Relaxed structures: Nb2Te

In Nb2Te, one Te atom in 8 was replaced by S or I. All runs used one cell of 24 atoms, in which the atoms and the lattice relaxed.

Nb2Te (P4/nmm), relaxed in HSE06+D3(BJ):
{"group": "P4/nmm", "origin": 2, "cell": {"a": 3.417, "c": 10.083}, "sites": [["Nb", "2c", 0.25, 0.25, 0.0734], ["Nb", "2c", 0.25, 0.25, 0.771], ["Te", "2c", 0.25, 0.25, 0.3676]]}

S substituting for Te in Nb2Te (P4/nmm), 1 in 8, relaxed in r2SCAN+D3(BJ):
{"group": "I4mm", "cell": {"a": 6.899, "c": 21.246}, "sites": [["Nb", "2a", 0, 0, 0.2167], ["Nb", "2a", 0, 0, 0.3607], ["Nb", "2a", 0, 0, 0.7136], ["Nb", "2a", 0, 0, 0.8579], ["Nb", "4b", 0, 0.5, 0.2129], ["Nb", "4b", 0, 0.5, 0.3587], ["Nb", "8c", 0.2423, 0.2423, 0.1381], ["Nb", "8c", 0.2495, 0.2495, 0.7848], ["S", "2a", 0, 0, 0.0943], ["Te", "2a", 0, 0, 0.5747], ["Te", "4b", 0, 0.5, 0.0683], ["Te", "8c", 0.2495, 0.2495, 0.9276]]}

S substituting for Te in Nb2Te (P4/nmm), 1 in 8, relaxed in rVV10:
{"group": "I4mm", "cell": {"a": 6.983, "c": 21.762}, "sites": [["Nb", "2a", 0, 0, 0.2171], ["Nb", "2a", 0, 0, 0.359], ["Nb", "2a", 0, 0, 0.7138], ["Nb", "2a", 0, 0, 0.8562], ["Nb", "4b", 0, 0.5, 0.2132], ["Nb", "4b", 0, 0.5, 0.3571], ["Nb", "8c", 0.2422, 0.2422, 0.1398], ["Nb", "8c", 0.2494, 0.2494, 0.7845], ["S", "2a", 0, 0, 0.0955], ["Te", "2a", 0, 0, 0.5755], ["Te", "4b", 0, 0.5, 0.0687], ["Te", "8c", 0.2497, 0.2497, 0.927]]}

S substituting for Te in Nb2Te (P4/nmm), 1 in 8, relaxed in HSE06+D3(BJ):
{"group": "I4mm", "cell": {"a": 6.798, "c": 20.096}, "sites": [["Nb", "2a", 0, 0, 0.2143], ["Nb", "2a", 0, 0, 0.3659], ["Nb", "2a", 0, 0, 0.7121], ["Nb", "2a", 0, 0, 0.8637], ["Nb", "4b", 0, 0.5, 0.2118], ["Nb", "4b", 0, 0.5, 0.364], ["Nb", "8c", 0.2429, 0.2429, 0.1327], ["Nb", "8c", 0.2497, 0.2497, 0.7863], ["S", "2a", 0, 0, 0.0859], ["Te", "2a", 0, 0, 0.5674], ["Te", "4b", 0, 0.5, 0.0624], ["Te", "8c", 0.2483, 0.2483, 0.9346]]}

I substituting for Te in Nb2Te (P4/nmm), 1 in 8, relaxed in r2SCAN+D3(BJ):
{"group": "I4mm", "cell": {"a": 6.946, "c": 21.388}, "sites": [["I", "2a", 0, 0, 0.0698], ["Nb", "2a", 0, 0, 0.2139], ["Nb", "2a", 0, 0, 0.3569], ["Nb", "2a", 0, 0, 0.7153], ["Nb", "2a", 0, 0, 0.86], ["Nb", "4b", 0, 0.5, 0.2151], ["Nb", "4b", 0, 0.5, 0.3587], ["Nb", "8c", 0.2495, 0.2495, 0.642], ["Nb", "8c", 0.25, 0.25, 0.7852], ["Te", "2a", 0, 0, 0.5738], ["Te", "4b", 0, 0.5, 0.0743], ["Te", "8c", 0.25, 0.25, 0.4263]]}

I substituting for Te in Nb2Te (P4/nmm), 1 in 8, relaxed in rVV10:
{"group": "I4mm", "cell": {"a": 7.004, "c": 22.144}, "sites": [["I", "2a", 0, 0, 0.0679], ["Nb", "2a", 0, 0, 0.2151], ["Nb", "2a", 0, 0, 0.3554], ["Nb", "2a", 0, 0, 0.7154], ["Nb", "2a", 0, 0, 0.8563], ["Nb", "4b", 0, 0.5, 0.2157], ["Nb", "4b", 0, 0.5, 0.3561], ["Nb", "8c", 0.2491, 0.2491, 0.1449], ["Nb", "8c", 0.25, 0.25, 0.7849], ["Te", "2a", 0, 0, 0.5746], ["Te", "4b", 0, 0.5, 0.0758], ["Te", "8c", 0.2497, 0.2497, 0.4253]]}

I substituting for Te in Nb2Te (P4/nmm), 1 in 8, relaxed in HSE06+D3(BJ):
{"group": "I4mm", "cell": {"a": 6.834, "c": 20.375}, "sites": [["I", "2a", 0, 0, 0.0662], ["Nb", "2a", 0, 0, 0.2127], ["Nb", "2a", 0, 0, 0.3608], ["Nb", "2a", 0, 0, 0.7142], ["Nb", "2a", 0, 0, 0.8649], ["Nb", "4b", 0, 0.5, 0.2137], ["Nb", "4b", 0, 0.5, 0.3631], ["Nb", "8c", 0.2491, 0.2491, 0.6374], ["Nb", "8c", 0.2498, 0.2498, 0.7864], ["Te", "2a", 0, 0, 0.5676], ["Te", "4b", 0, 0.5, 0.0677], ["Te", "8c", 0.2499, 0.2499, 0.9323]]}
